Relaxed surfaces of K2MnO4 (Pnma)

Miller indices refer to the conventional cell with roughly a = 7.6 Å, b = 5.8 Å, c = 10.3 Å. A slab's termination, or an adsorbate's site, needn't be the most stable one. Unless it was free, the lattice is the bulk crystal's, which may come from another functional.

A (001) slab with H added as an adsorbate (1 H, 8 K, 4 Mn and 16 O atoms, net moment 5 μB), relaxed in r2SCAN with the first 17 atoms held:
29
Lattice="5.8129 0 0 0 7.6248 0 0 0 24.7743" pbc="T T F"
K 4.36 7.249 6.723
O 0.129 5.194 7.164
O 2.777 5.194 7.164
O 1.453 7.512 7.593
O 4.36 2.036 7.655
K 1.453 2.666 7.674
Mn 1.453 5.886 7.817
Mn 4.36 1.76 9.27
O 1.453 5.542 9.423
O 4.36 0.139 9.524
K 4.36 5.052 9.594
O 3.032 2.448 9.951
O 5.687 2.448 9.951
K 1.453 0.231 10.612
K 1.453 4.044 11.662
O 3.032 6.261 12.324
O 5.687 6.261 12.324
K 4.36 1.245 12.538
O 1.453 1.718 12.835
O 4.36 3.896 12.86
Mn 4.36 5.549 12.975
Mn 1.453 1.872 14.466
K 1.453 6.259 14.591
O 4.36 5.898 14.775
O 1.453 3.47 14.865
H 4.36 6.853 14.944
O 0.116 1.114 15.041
O 2.791 1.114 15.041
K 4.36 3.271 15.502

A (001) slab (8 K, 4 Mn and 16 O atoms, net moment 4 μB), relaxed in HSE06+D4 with the first 17 atoms held:
28
Lattice="5.8129 0 0 0 7.6248 0 0 0 24.7743" pbc="T T F"
K 4.36 7.249 6.723
O 0.129 5.194 7.164
O 2.777 5.194 7.164
O 1.453 7.512 7.593
O 4.36 2.036 7.655
K 1.453 2.666 7.674
Mn 1.453 5.886 7.817
Mn 4.36 1.76 9.27
O 1.453 5.542 9.423
O 4.36 0.139 9.524
K 4.36 5.052 9.594
O 3.032 2.448 9.951
O 5.687 2.448 9.951
K 1.453 0.231 10.612
K 1.453 4.044 11.662
O 3.032 6.261 12.324
O 5.687 6.261 12.324
K 4.36 1.265 12.723
O 4.36 3.986 12.738
O 1.453 1.76 12.884
Mn 4.36 5.589 12.99
Mn 1.453 2.101 14.479
O 4.36 5.854 14.589
K 1.453 6.496 14.616
O 1.453 3.714 14.699
O 0.14 1.415 15.129
O 2.766 1.415 15.129
K 4.36 3.458 15.583

A (001) slab with H added as an adsorbate (1 H, 8 K, 4 Mn and 16 O atoms, net moment 5 μB), relaxed in HSE06+D4 with the first 17 atoms held:
29
Lattice="5.8129 0 0 0 7.6248 0 0 0 24.7743" pbc="T T F"
K 4.36 7.249 6.723
O 0.129 5.194 7.164
O 2.777 5.194 7.164
O 1.453 7.512 7.593
O 4.36 2.036 7.655
K 1.453 2.666 7.674
Mn 1.453 5.886 7.817
Mn 4.36 1.76 9.27
O 1.453 5.542 9.423
O 4.36 0.139 9.524
K 4.36 5.052 9.594
O 3.032 2.448 9.951
O 5.687 2.448 9.951
K 1.453 0.231 10.612
K 1.453 4.044 11.662
O 3.032 6.261 12.324
O 5.687 6.261 12.324
K 4.36 1.273 12.551
O 1.453 1.748 12.881
O 4.36 3.923 12.879
Mn 4.36 5.564 12.966
Mn 1.453 1.895 14.498
K 1.453 6.265 14.591
O 4.36 5.916 14.761
O 1.453 3.475 14.898
H 4.36 6.866 14.944
O 0.131 1.145 15.072
O 2.775 1.145 15.072
K 4.36 3.305 15.543
